Relaxed crystal structures

K4CdSbAs (R3m), relaxed in r2SCAN:
{"group": "R3m", "cell": {"a": 5.927, "c": 28.784}, "sites": [["Cd", "3a", 0, 0, 0], ["As", "3a", 0, 0, 0.0861], ["Sb", "3a", 0, 0, 0.9075], ["K", "3a", 0, 0, 0.2011], ["K", "3a", 0, 0, 0.7854], ["K", "3a", 0, 0, 0.3888], ["K", "3a", 0, 0, 0.609]]}

K2Na2CdSbAs (R3m), relaxed in r2SCAN:
{"group": "R3m", "cell": {"a": 5.7, "c": 26.895}, "sites": [["Cd", "3a", 0, 0, 0], ["As", "3a", 0, 0, 0.0922], ["Sb", "3a", 0, 0, 0.9008], ["Na", "3a", 0, 0, 0.2018], ["Na", "3a", 0, 0, 0.7864], ["K", "3a", 0, 0, 0.4017], ["K", "3a", 0, 0, 0.6068]]}

K4CdAsP (R3m), relaxed in r2SCAN:
{"group": "R3m", "cell": {"a": 5.735, "c": 27.463}, "sites": [["Cd", "3a", 0, 0, 0], ["As", "3a", 0, 0, 0.0904], ["P", "3a", 0, 0, 0.9128], ["K", "3a", 0, 0, 0.2106], ["K", "3a", 0, 0, 0.7949], ["K", "3a", 0, 0, 0.3926], ["K", "3a", 0, 0, 0.6083]]}

K4HgCdAsP (R3m), relaxed in r2SCAN:
{"group": "R3m", "cell": {"a": 5.742, "c": 28.307}, "sites": [["Cd", "3a", 0, 0, 0], ["As", "3a", 0, 0, 0.088], ["P", "3a", 0, 0, 0.9154], ["K", "3a", 0, 0, 0.2105], ["K", "3a", 0, 0, 0.7942], ["K", "3a", 0, 0, 0.3816], ["K", "3a", 0, 0, 0.6156], ["Hg", "3a", 0, 0, 0.498]]}

Cs4HgCdAsP (R3m), relaxed in r2SCAN:
{"group": "R3m", "cell": {"a": 6.297, "c": 29.282}, "sites": [["Cd", "3a", 0, 0, 0], ["As", "3a", 0, 0, 0.0851], ["P", "3a", 0, 0, 0.9182], ["Cs", "3a", 0, 0, 0.2101], ["Cs", "3a", 0, 0, 0.7943], ["Cs", "3a", 0, 0, 0.3741], ["Cs", "3a", 0, 0, 0.6228], ["Hg", "3a", 0, 0, 0.4976]]}

Cs4CdSbAs (R3m), relaxed in r2SCAN:
{"group": "R3m", "cell": {"a": 6.48, "c": 30.225}, "sites": [["Cd", "3a", 0, 0, 0], ["As", "3a", 0, 0, 0.082], ["Sb", "3a", 0, 0, 0.9117], ["Cs", "3a", 0, 0, 0.2012], ["Cs", "3a", 0, 0, 0.7853], ["Cs", "3a", 0, 0, 0.3799], ["Cs", "3a", 0, 0, 0.6178]]}

CsK3CdAsP (R3m), relaxed in r2SCAN:
{"group": "R3m", "cell": {"a": 5.824, "c": 28.666}, "sites": [["Cd", "3a", 0, 0, 0], ["As", "3a", 0, 0, 0.0869], ["P", "3a", 0, 0, 0.9168], ["Cs", "3a", 0, 0, 0.2092], ["K", "3a", 0, 0, 0.794], ["K", "3a", 0, 0, 0.3896], ["K", "3a", 0, 0, 0.6125]]}

Cd3AsI3 (R3m), relaxed in r2SCAN:
{"group": "R3m", "cell": {"a": 9.085, "c": 10.887}, "sites": [["As", "3a", 0, 0, 0.022], ["Cd", "9b", 0.8658, 0.1342, 0.8905], ["I", "9b", 0.1652, 0.8348, 0.2966]]}

K4CdSbP (R3m), relaxed in r2SCAN:
{"group": "R3m", "cell": {"a": 5.877, "c": 28.42}, "sites": [["Cd", "3a", 0, 0, 0], ["P", "3a", 0, 0, 0.0841], ["Sb", "3a", 0, 0, 0.9064], ["K", "3a", 0, 0, 0.1981], ["K", "3a", 0, 0, 0.7829], ["K", "3a", 0, 0, 0.389], ["K", "3a", 0, 0, 0.608]]}

K4CdAsP (P21/m), relaxed in r2SCAN:
{"group": "P2_1/m", "cell": {"a": 9.935, "b": 5.736, "c": 9.733, "beta": 109.88}, "sites": [["Cd", "2e", 0.2482, 0.25, -0.0066], ["As", "2e", 0.3384, 0.25, 0.2645], ["P", "2e", 0.1606, 0.25, 0.7318], ["K", "2e", 0.4543, 0.25, 0.6249], ["K", "2e", 0.0389, 0.25, 0.3781], ["K", "2e", 0.645, 0.25, 0.1758], ["K", "2e", 0.8605, 0.25, 0.8225]]}

K4CdAsP (I4mm), relaxed in r2SCAN:
{"group": "I4mm", "cell": {"a": 5.121, "c": 18.115}, "sites": [["Cd", "2a", 0, 0, 0], ["As", "2a", 0, 0, 0.1377], ["P", "2a", 0, 0, 0.8671], ["K", "2a", 0, 0, 0.6002], ["K", "2a", 0, 0, 0.4082], ["K", "4b", 0, 0.5, 0.2552]]}

K4CdAsP (Cm), relaxed in r2SCAN:
{"group": "Cm", "cell": {"a": 9.233, "b": 7.093, "c": 7.391, "beta": 103.52}, "sites": [["K", "2a", 0, 0, 0], ["K", "2a", 0.3702, 0, 0.3057], ["K", "4b", 0.1843, 0.251, 0.6477], ["Cd", "2a", 0.6896, 0, 0.1581], ["As", "2a", 0.4714, 0, 0.8866], ["P", "2a", 0.8996, 0, 0.42]]}
